Relaxed structures from a DFT study of V on Ge's site at the coherent twin boundary on (111) in Ge (Fd-3m)

They can include metastable forms, forms that only their symmetry keeps from distorting, and reference structures, such as a clean host or a free molecule. Many lattices were held, and may come from another functional. Learned potentials proposed many of the starting structures, and made any amorphous part.

A periodic cell with the fault and a point defect at one site (239 Ge and 1 V atoms, charge +1, net moment 2 μB), relaxed in r2SCAN:
240
Lattice="12.0491 -6.9566 0 0 13.9131 0 0 0 32.8123" pbc="T T T"
Ge 4.015 -0.001 -0.001
Ge 2.007 3.477 -0.001
Ge 12.048 6.955 -0.001
Ge 10.037 -3.47 2.429
Ge 6.038 3.486 2.431
Ge 2.013 10.427 2.429
Ge 6.027 -3.473 2.451
Ge 0.011 0.006 2.454
Ge 4.014 0.007 2.455
Ge 8.033 0.003 2.452
Ge 2.013 3.472 2.455
Ge 10.048 3.484 2.451
Ge 0.006 6.956 2.451
Ge 4.02 6.955 2.452
Ge 8.041 6.96 2.452
Ge 8.033 -4.635 3.269
Ge 12.029 -4.625 3.267
Ge 6.02 -1.156 3.276
Ge 10.039 -1.159 3.269
Ge 4.038 2.331 3.272
Ge 8.035 2.322 3.269
Ge 2.009 5.791 3.276
Ge 6.029 5.798 3.269
Ge 10.047 5.801 3.277
Ge 0.003 9.274 3.269
Ge 4.016 9.273 3.269
Ge 2.009 12.729 3.267
Ge 8.027 -4.631 5.724
Ge 12.045 -4.628 5.712
Ge 6.027 -1.15 5.732
Ge 10.04 -1.144 5.724
Ge 4.033 2.329 5.719
Ge 8.054 2.328 5.724
Ge 2.017 5.794 5.732
Ge 6.043 5.811 5.724
Ge 10.057 5.806 5.733
Ge 0.003 9.267 5.724
Ge 4.029 9.267 5.724
Ge 2.014 12.745 5.712
Ge 10.035 -5.777 6.535
Ge 8.032 -2.316 6.545
Ge 12.034 -2.319 6.535
V 2.008 1.159 6.538
Ge 6.037 1.179 6.537
Ge 10.043 1.16 6.547
Ge 4.04 4.639 6.537
Ge 8.042 4.643 6.545
Ge 2.011 8.114 6.545
Ge 6.026 8.118 6.547
Ge 0.014 11.578 6.535
Ge 4.009 11.581 6.535
Ge 10.052 -5.787 9.015
Ge 4.007 -2.315 9.014
Ge 8.033 -2.315 9.02
Ge 2.018 1.165 9.023
Ge 6.022 1.17 9.016
Ge 10.046 1.161 9.022
Ge -0.001 4.628 9.014
Ge 4.024 4.631 9.016
Ge 8.038 4.641 9.021
Ge 2.011 8.115 9.02
Ge 6.029 8.119 9.022
Ge 0.015 11.599 9.015
Ge 8.046 -4.633 9.844
Ge 6.026 -1.152 9.836
Ge 10.052 -1.158 9.843
Ge 8.039 2.322 9.844
Ge 2.016 5.795 9.836
Ge 6.031 5.801 9.844
Ge 10.055 5.805 9.835
Ge 0.01 9.284 9.844
Ge 4.023 9.284 9.843
Ge 2.017 -1.139 9.867
Ge 0.022 2.316 9.867
Ge 4.016 2.319 9.869
Ge 8.033 -4.635 12.299
Ge 12.038 -4.631 12.314
Ge 6.022 -1.157 12.292
Ge 10.039 -1.16 12.298
Ge 4.03 2.327 12.315
Ge 8.035 2.322 12.299
Ge 2.009 5.794 12.292
Ge 6.028 5.798 12.299
Ge 10.046 5.8 12.292
Ge 0.002 9.274 12.299
Ge 4.016 9.274 12.298
Ge 2.009 12.741 12.314
Ge 6.027 -3.474 13.116
Ge 10.038 -3.472 13.132
Ge 0.006 0.003 13.122
Ge 4.019 0.003 13.121
Ge 8.035 0.003 13.117
Ge 2.012 3.479 13.121
Ge 6.036 3.485 13.132
Ge 10.047 3.483 13.117
Ge 0.005 6.956 13.116
Ge 4.02 6.957 13.117
Ge 8.04 6.96 13.117
Ge 2.012 10.429 13.132
Ge 10.033 -3.476 15.585
Ge 4.016 -0.002 15.576
Ge 8.03 -0.001 15.574
Ge 12.048 -0.002 15.574
Ge 2.006 3.479 15.576
Ge 6.029 3.481 15.585
Ge 10.04 3.478 15.574
Ge 4.014 6.954 15.574
Ge 8.032 6.956 15.574
Ge 12.046 6.954 15.577
Ge 2.006 10.427 15.585
Ge 6.022 10.434 15.574
Ge 10.041 -5.796 16.398
Ge 4.017 -2.319 16.398
Ge 8.029 -2.316 16.402
Ge 2.009 1.16 16.395
Ge 6.026 1.16 16.398
Ge 10.041 1.16 16.394
Ge 0 4.638 16.398
Ge 4.018 4.638 16.398
Ge 8.038 4.641 16.402
Ge 2.009 8.111 16.402
Ge 6.025 8.116 16.394
Ge 0.001 11.594 16.398
Ge 8.025 -2.32 18.856
Ge 12.044 -2.321 18.853
Ge 2.004 1.157 18.851
Ge 6.021 1.157 18.853
Ge 10.036 1.157 18.851
Ge 4.012 4.636 18.853
Ge 8.031 4.637 18.856
Ge 12.044 4.634 18.854
Ge 2.004 8.11 18.856
Ge 6.02 8.113 18.851
Ge 10.036 8.113 18.854
Ge 4.012 11.591 18.853
Ge 12.047 -4.639 19.672
Ge 6.021 -1.16 19.676
Ge 10.038 -1.16 19.673
Ge 4.015 2.318 19.672
Ge 8.032 2.318 19.673
Ge 12.047 2.317 19.674
Ge 2.007 5.794 19.676
Ge 6.024 5.797 19.673
Ge 10.041 5.797 19.677
Ge 4.015 9.273 19.673
Ge 8.03 9.275 19.674
Ge 2.007 12.752 19.672
Ge 12.042 -4.642 22.125
Ge 6.017 -1.163 22.128
Ge 10.034 -1.163 22.126
Ge 4.01 2.315 22.125
Ge 8.027 2.315 22.126
Ge 12.043 2.315 22.126
Ge 2.002 5.792 22.128
Ge 6.018 5.794 22.126
Ge 10.035 5.793 22.128
Ge 4.01 9.271 22.126
Ge 8.026 9.272 22.126
Ge 2.002 12.75 22.125
Ge 10.039 -3.48 22.953
Ge 4.013 -0.001 22.952
Ge 8.03 -0.001 22.953
Ge 12.047 -0.002 22.952
Ge 2.006 3.475 22.952
Ge 6.022 3.477 22.952
Ge 10.039 3.477 22.953
Ge 4.014 6.955 22.953
Ge 8.03 6.955 22.953
Ge 2.006 10.433 22.953
Ge 6.022 10.433 22.952
Ge -0.001 13.912 22.952
Ge 10.038 -3.48 25.427
Ge 4.012 -0.001 25.426
Ge 8.03 -0.001 25.427
Ge 12.046 -0.002 25.426
Ge 2.006 3.475 25.426
Ge 6.022 3.476 25.427
Ge 10.039 3.476 25.427
Ge 4.014 6.955 25.427
Ge 8.03 6.955 25.427
Ge 12.048 6.955 25.426
Ge 2.006 10.433 25.427
Ge 6.022 10.433 25.426
Ge 12.043 -4.642 26.255
Ge 6.017 -1.163 26.251
Ge 10.034 -1.163 26.254
Ge 4.01 2.315 26.255
Ge 8.027 2.315 26.254
Ge 12.043 2.315 26.254
Ge 2.002 5.792 26.251
Ge 6.019 5.793 26.254
Ge 10.036 5.794 26.251
Ge 4.01 9.271 26.254
Ge 8.026 9.272 26.254
Ge 2.002 12.75 26.255
Ge 2.007 -1.16 28.707
Ge 6.02 -1.159 28.702
Ge 10.039 -1.16 28.706
Ge -0.001 2.318 28.707
Ge 4.015 2.318 28.707
Ge 8.032 2.318 28.706
Ge 2.007 5.793 28.702
Ge 6.024 5.796 28.706
Ge 10.042 5.798 28.703
Ge -0.001 9.274 28.707
Ge 4.015 9.274 28.706
Ge 8.031 9.275 28.707
Ge 8.025 -2.319 29.522
Ge 12.045 -2.321 29.527
Ge 2.004 1.157 29.531
Ge 6.021 1.157 29.527
Ge 10.037 1.157 29.529
Ge 4.013 4.635 29.527
Ge 8.033 4.637 29.523
Ge 12.045 4.635 29.528
Ge 2.004 8.109 29.522
Ge 6.021 8.113 29.529
Ge 10.037 8.113 29.528
Ge 4.012 11.592 29.527
Ge 10.043 -5.796 31.983
Ge 4.016 -2.317 31.983
Ge 8.026 -2.314 31.976
Ge 2.009 1.16 31.987
Ge 6.024 1.16 31.983
Ge 10.042 1.16 31.986
Ge 0.001 4.636 31.983
Ge 4.017 4.636 31.983
Ge 8.041 4.642 31.977
Ge 2.01 8.107 31.976
Ge 6.026 8.116 31.986
Ge 0.002 11.595 31.983
Ge 10.03 -3.474 32.792
Ge 8.029 0.001 32.807
Ge 12.047 -0.004 32.806
Ge 6.032 3.482 32.793
Ge 10.042 3.478 32.807
Ge 4.016 6.953 32.807
Ge 8.033 6.957 32.807
Ge 2.007 10.423 32.792
Ge 6.02 10.435 32.806

A periodic cell with the fault and a point defect at one site (239 Ge and 1 V atoms, charge +1, net moment 2 μB), relaxed in r2SCAN:
240
Lattice="12.0491 -6.9566 0 0 13.9131 0 0 0 32.8123" pbc="T T T"
Ge 0.002 0.001 -0.003
Ge 8.031 0.001 -0.002
Ge 4.016 6.955 -0.002
Ge 4.022 0.02 2.436
Ge 2.028 3.473 2.436
Ge 6.013 3.472 2.438
Ge 6.028 -3.469 2.452
Ge 10.05 -3.476 2.451
Ge 0.01 0.006 2.455
Ge 8.035 0.006 2.456
Ge 10.042 3.48 2.452
Ge 0.01 6.955 2.452
Ge 4.023 6.955 2.456
Ge 8.034 6.956 2.452
Ge 2.014 10.441 2.451
Ge 8.034 -4.636 3.264
Ge 2.019 -1.156 3.271
Ge 6.019 -1.153 3.273
Ge 10.042 -1.157 3.269
Ge 0.009 2.326 3.271
Ge 4.017 2.319 3.289
Ge 8.028 2.326 3.272
Ge 2.011 5.79 3.273
Ge 6.028 5.789 3.272
Ge 10.045 5.8 3.268
Ge 0.002 9.276 3.264
Ge 4.019 9.275 3.269
Ge 8.041 -4.63 5.718
Ge 12.041 -4.648 5.729
Ge 6.055 -1.152 5.731
Ge 10.055 -1.156 5.724
Ge 8.056 2.308 5.73
Ge 2.03 5.819 5.731
Ge 6.027 5.822 5.73
Ge 10.044 5.799 5.724
Ge 0.01 9.279 5.718
Ge 4.026 9.286 5.724
Ge 1.995 12.752 5.729
V 4.018 2.32 5.765
Ge 4.02 -2.308 6.538
Ge 8.046 -2.329 6.543
Ge 1.983 1.145 6.549
Ge 10.06 1.16 6.542
Ge 0.012 4.636 6.538
Ge 8.03 4.636 6.538
Ge 12.041 4.626 6.542
Ge 2.006 8.132 6.543
Ge 6.034 8.133 6.542
Ge 10.027 8.115 6.542
Ge 6.052 1.155 6.552
Ge 4.026 4.663 6.552
Ge 10.041 -5.796 9.017
Ge 4.019 -2.316 9.015
Ge 8.035 -2.319 9.018
Ge 1.988 1.148 9.01
Ge 6.046 1.149 9.014
Ge 10.044 1.161 9.017
Ge 0.004 4.639 9.015
Ge 8.033 4.638 9.015
Ge 4.018 4.662 9.014
Ge 2.009 8.118 9.018
Ge 6.027 8.117 9.017
Ge 0.001 11.594 9.017
Ge 8.04 -4.634 9.846
Ge 10.05 -1.156 9.843
Ge 4.022 2.322 9.82
Ge 10.046 5.8 9.844
Ge 0.007 9.28 9.846
Ge 4.024 9.281 9.843
Ge 2.015 -1.159 9.851
Ge 6.033 -1.157 9.853
Ge 0.004 2.324 9.851
Ge 8.042 2.324 9.852
Ge 2.015 5.803 9.853
Ge 6.034 5.803 9.852
Ge 8.033 -4.638 12.299
Ge 12.045 -4.635 12.301
Ge 6.023 -1.165 12.303
Ge 10.039 -1.159 12.298
Ge 4.015 2.318 12.278
Ge 8.035 2.322 12.302
Ge 2.003 5.798 12.303
Ge 6.028 5.798 12.302
Ge 10.041 5.797 12.298
Ge -0.001 9.276 12.299
Ge 4.016 9.273 12.298
Ge 2.009 12.749 12.301
Ge 6.027 -3.48 13.123
Ge 10.041 -3.475 13.123
Ge 0.004 0.002 13.118
Ge 4.018 0.005 13.117
Ge 8.034 0.002 13.119
Ge 2.014 3.477 13.117
Ge 6.023 3.478 13.116
Ge 10.046 3.481 13.123
Ge 0 6.959 13.123
Ge 4.019 6.956 13.119
Ge 8.038 6.959 13.123
Ge 2.012 10.433 13.123
Ge 10.036 -3.479 15.578
Ge 4.013 -0.002 15.573
Ge 8.029 -0.001 15.575
Ge 12.044 -0.001 15.578
Ge 2.005 3.476 15.573
Ge 6.022 3.477 15.572
Ge 10.04 3.478 15.578
Ge 4.013 6.954 15.575
Ge 8.032 6.956 15.578
Ge 12.047 6.955 15.574
Ge 2.006 10.431 15.578
Ge 6.022 10.431 15.578
Ge 10.041 -5.797 16.397
Ge 4.016 -2.319 16.396
Ge 8.031 -2.318 16.398
Ge 2.008 1.159 16.395
Ge 6.023 1.159 16.395
Ge 10.039 1.16 16.398
Ge -0.001 4.637 16.396
Ge 4.015 4.636 16.395
Ge 8.032 4.637 16.395
Ge 2.007 8.114 16.398
Ge 6.024 8.114 16.398
Ge 0.001 11.595 16.397
Ge 8.027 -2.321 18.853
Ge 12.044 -2.322 18.851
Ge 2.003 1.157 18.851
Ge 6.019 1.157 18.851
Ge 10.035 1.157 18.853
Ge 4.011 4.634 18.851
Ge 8.028 4.635 18.851
Ge 12.045 4.635 18.853
Ge 2.003 8.112 18.853
Ge 6.019 8.112 18.853
Ge 10.037 8.113 18.853
Ge 4.011 11.591 18.851
Ge 12.047 -4.639 19.673
Ge 6.021 -1.16 19.673
Ge 10.038 -1.161 19.673
Ge 4.014 2.317 19.672
Ge 8.03 2.318 19.673
Ge 12.047 2.318 19.673
Ge 2.006 5.795 19.673
Ge 6.022 5.795 19.673
Ge 10.038 5.796 19.672
Ge 4.014 9.274 19.673
Ge 8.03 9.274 19.673
Ge 2.006 12.753 19.673
Ge 12.043 -4.641 22.125
Ge 6.018 -1.163 22.125
Ge 10.034 -1.163 22.125
Ge 4.01 2.315 22.125
Ge 8.026 2.316 22.125
Ge 12.043 2.315 22.125
Ge 2.002 5.793 22.125
Ge 6.019 5.793 22.125
Ge 10.034 5.793 22.125
Ge 4.01 9.272 22.125
Ge 8.026 9.272 22.125
Ge 2.003 12.75 22.125
Ge 10.039 -3.48 22.952
Ge 4.014 -0.001 22.953
Ge 8.03 -0.001 22.95
Ge 12.047 -0.001 22.952
Ge 2.006 3.477 22.953
Ge 6.022 3.477 22.953
Ge 10.039 3.477 22.952
Ge 4.014 6.955 22.95
Ge 8.03 6.955 22.952
Ge 12.047 6.956 22.95
Ge 2.006 10.434 22.952
Ge 6.022 10.434 22.952
Ge 10.039 -3.479 25.426
Ge 0 0 25.424
Ge 4.015 0 25.427
Ge 8.03 0 25.424
Ge 12.047 -0.001 25.426
Ge 2.007 3.477 25.427
Ge 6.023 3.477 25.427
Ge 10.04 3.478 25.426
Ge 4.015 6.954 25.424
Ge 8.032 6.956 25.426
Ge 2.007 10.434 25.426
Ge 6.023 10.434 25.426
Ge 12.043 -4.641 26.253
Ge 6.019 -1.163 26.254
Ge 10.033 -1.162 26.251
Ge 4.011 2.316 26.256
Ge 8.027 2.316 26.254
Ge 12.043 2.316 26.255
Ge 2.002 5.794 26.254
Ge 6.019 5.794 26.254
Ge 10.037 5.795 26.252
Ge 4.01 9.27 26.251
Ge 8.027 9.272 26.255
Ge 2.002 12.75 26.253
Ge 8.033 -4.637 28.708
Ge 2.009 -1.159 28.706
Ge 6.025 -1.159 28.706
Ge 10.038 -1.157 28.703
Ge 0 2.319 28.706
Ge 4.017 2.319 28.709
Ge 8.033 2.319 28.707
Ge 2.009 5.797 28.706
Ge 6.025 5.797 28.707
Ge 10.045 5.799 28.703
Ge 0.001 9.276 28.708
Ge 4.017 9.272 28.703
Ge 8.029 -2.32 29.53
Ge 12.042 -2.318 29.521
Ge 2.005 1.158 29.53
Ge 6.022 1.158 29.531
Ge 10.037 1.158 29.53
Ge 4.014 4.637 29.531
Ge 8.035 4.639 29.522
Ge 12.047 4.637 29.53
Ge 2.005 8.114 29.53
Ge 6.022 8.114 29.53
Ge 10.039 8.115 29.53
Ge 4.013 11.588 29.521
Ge 10.045 -5.795 31.986
Ge 8.034 -2.316 31.986
Ge 12.046 -2.314 31.974
Ge 2.012 1.162 31.985
Ge 6.026 1.162 31.987
Ge 10.042 1.162 31.987
Ge 4.019 4.638 31.987
Ge 8.041 4.642 31.975
Ge 2.011 8.116 31.986
Ge 6.027 8.116 31.987
Ge 0.004 11.597 31.986
Ge 4.019 11.59 31.974
Ge 10.04 -3.476 32.806
Ge 4.016 -0.012 32.797
Ge 12.047 -0.001 32.806
Ge 1.997 3.484 32.797
Ge 6.035 3.485 32.799
Ge 10.042 3.48 32.807
Ge 8.035 6.956 32.806
Ge 2.01 10.433 32.806
Ge 6.023 10.434 32.806

A periodic cell with the fault and a point defect at one site (239 Ge and 1 V atoms, charge +1, net moment 2 μB), relaxed in r2SCAN:
240
Lattice="12.0491 -6.9566 0 0 13.9131 0 0 0 32.8123" pbc="T T T"
Ge 0.005 0.003 -0.002
Ge 8.027 0.003 -0.001
Ge 4.016 6.95 -0.001
Ge 4.021 -0.008 2.441
Ge 2.003 3.486 2.441
Ge 6.039 3.486 2.447
Ge 10.034 -3.473 2.452
Ge 0.014 0.008 2.456
Ge 8.032 0.008 2.457
Ge 12.046 0.014 2.45
Ge 10.06 3.485 2.451
Ge 4.023 6.952 2.457
Ge 8.049 6.97 2.451
Ge 2.01 10.426 2.452
Ge 6.035 10.426 2.45
Ge 8.035 -4.636 3.266
Ge 12.044 -4.619 3.256
Ge 6.016 -1.173 3.255
Ge 10.039 -1.156 3.265
V 4.017 2.319 3.257
Ge 8.045 2.338 3.255
Ge 1.992 5.796 3.255
Ge 6.047 5.798 3.255
Ge 10.05 5.802 3.265
Ge 0.003 9.276 3.266
Ge 4.018 9.272 3.265
Ge 2.022 12.74 3.255
Ge 8.042 -4.633 5.719
Ge 10.051 -1.156 5.72
Ge 2.017 -1.144 5.715
Ge 6.033 -1.146 5.714
Ge 0.018 2.318 5.715
Ge 4.027 2.325 5.723
Ge 8.035 2.319 5.714
Ge 2.024 5.797 5.714
Ge 6.026 5.799 5.714
Ge 10.048 5.801 5.721
Ge 0.009 9.281 5.72
Ge 4.025 9.282 5.72
Ge 10.05 -5.792 6.541
Ge 4.019 -2.312 6.541
Ge 8.031 -2.314 6.541
Ge 10.041 1.164 6.542
Ge 0.008 4.636 6.541
Ge 8.032 4.637 6.541
Ge 2.012 8.112 6.541
Ge 6.028 8.114 6.542
Ge 0.009 11.599 6.541
Ge 2.027 1.17 6.566
Ge 6.02 1.167 6.565
Ge 4.021 4.63 6.565
Ge 10.042 -5.796 9.017
Ge 4.017 -2.317 9.017
Ge 8.034 -2.319 9.017
Ge 2 1.155 9.034
Ge 6.036 1.155 9.033
Ge 10.043 1.16 9.017
Ge 0.002 4.637 9.017
Ge 4.018 4.65 9.033
Ge 8.033 4.638 9.017
Ge 2.009 8.117 9.017
Ge 6.026 8.117 9.017
Ge 0.002 11.594 9.017
Ge 8.039 -4.634 9.845
Ge 10.048 -1.157 9.845
Ge 4.024 2.323 9.842
Ge 10.047 5.801 9.844
Ge 0.006 9.279 9.845
Ge 4.022 9.28 9.845
Ge 2.014 -1.159 9.854
Ge 6.032 -1.16 9.853
Ge 0.003 2.324 9.854
Ge 8.044 2.324 9.854
Ge 2.011 5.804 9.853
Ge 6.035 5.804 9.854
Ge 8.032 -4.638 12.299
Ge 12.045 -4.636 12.305
Ge 6.023 -1.163 12.304
Ge 10.039 -1.16 12.299
Ge 4.015 2.318 12.295
Ge 8.035 2.32 12.304
Ge 2.004 5.798 12.304
Ge 6.027 5.798 12.304
Ge 10.041 5.797 12.298
Ge -0.001 9.275 12.299
Ge 4.015 9.274 12.299
Ge 2.008 12.749 12.305
Ge 6.026 -3.48 13.123
Ge 10.041 -3.476 13.124
Ge 0.003 0.001 13.12
Ge 4.019 0.002 13.121
Ge 8.035 0.001 13.121
Ge 2.011 3.479 13.121
Ge 6.026 3.479 13.12
Ge 10.045 3.481 13.123
Ge -0.001 6.959 13.123
Ge 4.018 6.957 13.121
Ge 8.037 6.959 13.123
Ge 2.01 10.433 13.124
Ge 10.036 -3.479 15.579
Ge 4.013 -0.002 15.576
Ge 8.03 -0.002 15.577
Ge 12.045 -0.001 15.578
Ge 2.005 3.476 15.576
Ge 6.021 3.476 15.576
Ge 10.039 3.477 15.578
Ge 4.013 6.955 15.577
Ge 8.031 6.956 15.578
Ge 12.046 6.955 15.577
Ge 2.005 10.431 15.579
Ge 6.022 10.431 15.578
Ge 10.041 -5.797 16.398
Ge 4.015 -2.32 16.396
Ge 8.031 -2.319 16.398
Ge 2.007 1.159 16.397
Ge 6.024 1.159 16.397
Ge 10.039 1.159 16.398
Ge -0.001 4.637 16.396
Ge 4.016 4.637 16.397
Ge 8.032 4.637 16.396
Ge 2.007 8.114 16.398
Ge 6.024 8.114 16.398
Ge 0 11.594 16.398
Ge 8.027 -2.321 18.854
Ge 12.044 -2.322 18.852
Ge 2.003 1.156 18.853
Ge 6.02 1.156 18.853
Ge 10.036 1.157 18.854
Ge 4.011 4.635 18.853
Ge 8.028 4.635 18.852
Ge 12.045 4.635 18.854
Ge 2.003 8.112 18.854
Ge 6.02 8.113 18.854
Ge 10.036 8.113 18.854
Ge 4.012 11.591 18.852
Ge 12.047 -4.639 19.673
Ge 6.021 -1.161 19.672
Ge 10.039 -1.161 19.673
Ge 4.014 2.317 19.672
Ge 8.03 2.318 19.672
Ge 12.047 2.317 19.673
Ge 2.006 5.795 19.672
Ge 6.023 5.795 19.672
Ge 10.038 5.796 19.673
Ge 4.014 9.274 19.673
Ge 8.03 9.274 19.673
Ge 2.007 12.752 19.673
Ge 12.043 -4.64 22.125
Ge 6.018 -1.163 22.125
Ge 10.035 -1.163 22.125
Ge 4.01 2.315 22.125
Ge 8.026 2.316 22.125
Ge 12.043 2.315 22.126
Ge 2.002 5.793 22.125
Ge 6.019 5.793 22.125
Ge 10.035 5.794 22.126
Ge 4.01 9.272 22.125
Ge 8.027 9.272 22.126
Ge 2.003 12.75 22.125
Ge -0.001 -0.001 22.949
Ge 8.03 0 22.949
Ge 4.014 6.954 22.949
Ge 10.039 -3.48 22.952
Ge 4.014 -0.001 22.953
Ge 12.047 -0.001 22.951
Ge 2.007 3.477 22.953
Ge 6.022 3.477 22.952
Ge 10.039 3.477 22.952
Ge 8.031 6.955 22.952
Ge 2.006 10.434 22.952
Ge 6.023 10.434 22.951
Ge 10.039 -3.479 25.426
Ge 0 0 25.422
Ge 4.014 -0.001 25.427
Ge 8.028 0 25.422
Ge 12.047 -0.001 25.426
Ge 2.007 3.477 25.427
Ge 6.022 3.477 25.426
Ge 10.039 3.477 25.426
Ge 4.014 6.952 25.422
Ge 8.031 6.956 25.426
Ge 2.006 10.433 25.426
Ge 6.023 10.433 25.426
Ge 10.031 -1.161 26.248
Ge 10.038 5.796 26.249
Ge 4.01 9.267 26.248
Ge 12.043 -4.641 26.254
Ge 6.019 -1.163 26.253
Ge 4.01 2.315 26.257
Ge 8.027 2.315 26.253
Ge 12.043 2.315 26.254
Ge 2.002 5.794 26.253
Ge 6.019 5.794 26.253
Ge 8.027 9.272 26.254
Ge 2.002 12.75 26.254
Ge 8.033 -4.638 28.708
Ge 2.01 -1.158 28.706
Ge 6.023 -1.158 28.706
Ge 10.034 -1.155 28.699
Ge 0.002 2.32 28.706
Ge 4.016 2.319 28.71
Ge 8.031 2.32 28.705
Ge 2.009 5.796 28.706
Ge 6.024 5.795 28.705
Ge 10.048 5.801 28.699
Ge 0 9.276 28.708
Ge 4.017 9.267 28.699
Ge 10.04 -5.797 29.529
Ge 8.027 -2.32 29.529
Ge 12.037 -2.316 29.515
Ge 2.005 1.158 29.535
Ge 6.021 1.158 29.535
Ge 10.036 1.16 29.529
Ge 4.013 4.636 29.535
Ge 8.038 4.641 29.517
Ge 2.004 8.112 29.529
Ge 6.022 8.111 29.529
Ge -0.001 11.593 29.529
Ge 4.013 11.582 29.515
Ge 10.047 -5.795 31.986
Ge 8.034 -2.315 31.986
Ge 12.044 -2.312 31.965
Ge 2.018 1.165 31.99
Ge 6.02 1.166 31.99
Ge 10.039 1.162 31.986
Ge 4.02 4.63 31.99
Ge 8.043 4.644 31.967
Ge 2.012 8.115 31.986
Ge 6.026 8.113 31.986
Ge 0.005 11.599 31.986
Ge 4.02 11.586 31.965
Ge 10.04 -3.476 32.806
Ge 4.016 -0.024 32.805
Ge 12.045 0 32.804
Ge 1.987 3.49 32.805
Ge 6.045 3.49 32.809
Ge 10.042 3.481 32.805
Ge 8.036 6.956 32.805
Ge 2.01 10.433 32.806
Ge 6.023 10.432 32.804
